Relaxed structures: Fm-3m Co(111) on P-3m1 Ac2O3(0001)

3 cells of Co(111) on 1 of Ac2O3(0001), with [11-2] along [11-20]; the film is strained by −4.8% and −4.8% in the plane and +5.2% along its normal. The learned potential PET-MAD placed the film on the substrate, for up to three pairs of terminations. DFT then relaxed up to 6 Å on each side of the interface, with the rest of the substrate held and the rest of the film rigid, and the same atoms of each slab alone.

The interface (6 Ac, 18 Co and 9 O atoms), relaxed in r2SCAN+rVV10:
33
Lattice="4.0848 0 0 -2.0424 3.5375 0 0 0 43.2" pbc="T T F"
O -0.008 2.362 6.963
Ac 2.034 1.182 7.465
O 4.076 0.004 9.034
Ac -0.004 2.357 10.464
O 2.044 1.18 11.171
O 0 2.358 12.942
Ac 2.042 1.179 13.636
O 0 0 15.166
Ac 0 2.358 16.696
O 2.042 1.179 17.39
O 0 2.358 19.206
Ac 2.042 1.18 19.901
O 0.001 0 21.417
Ac 0 2.359 22.95
O 2.043 1.18 23.527
Co 2.045 1.179 25.49
Co 0.002 0.001 26.036
Co 0.003 2.358 26.065
Co 1.372 0.018 28.03
Co 3.387 1.175 28.028
Co 1.38 2.341 28.027
Co 0.679 1.175 30.096
Co -1.356 2.357 30.097
Co 0.685 3.529 30.096
Co 0.006 0 32.16
Co 2.049 1.18 32.16
Co 0.006 2.359 32.16
Co 1.368 0 34.288
Co -0.675 1.18 34.288
Co 1.368 2.359 34.288
Co 2.729 0 36.416
Co 0.687 1.18 36.416
Co -1.355 2.359 36.416

The slab of P-3m1 Ac2O3(0001) alone (6 Ac and 9 O atoms), relaxed in r2SCAN+rVV10:
15
Lattice="4.0848 0 0 -2.0424 3.5375 0 0 0 30.24" pbc="T T F"
O -0.008 2.362 6.922
Ac 2.034 1.182 7.425
O 4.076 0.004 8.994
Ac -0.004 2.357 10.424
O 2.044 1.18 11.131
O 0 2.358 12.902
Ac 2.042 1.179 13.595
O 0 0 15.126
Ac 0 2.358 16.656
O 2.042 1.179 17.349
O 0.001 2.358 19.161
Ac 2.042 1.18 19.854
O -2.041 3.536 21.35
Ac 0.006 2.357 22.881
O 2.047 1.177 23.484

The strained slab of Fm-3m Co(111) alone (18 Co atoms), relaxed in r2SCAN+rVV10:
18
Lattice="4.0848 0 0 -2.0424 3.5375 0 0 0 24" pbc="T T F"
Co 2.062 1.164 6.873
Co 0.019 2.343 6.873
Co -2.023 3.522 6.873
Co -0.659 1.168 8.901
Co 1.383 2.347 8.901
Co -0.659 3.526 8.901
Co 0.7 1.165 10.991
Co -1.342 2.344 10.991
Co 0.7 3.523 10.991
Co 2.066 1.172 13.064
Co 0.024 2.351 13.064
Co -2.019 3.53 13.064
Co -0.657 1.172 15.192
Co 1.385 2.351 15.192
Co -0.657 3.53 15.192
Co 0.705 1.172 17.32
Co -1.338 2.351 17.32
Co 0.704 3.53 17.32
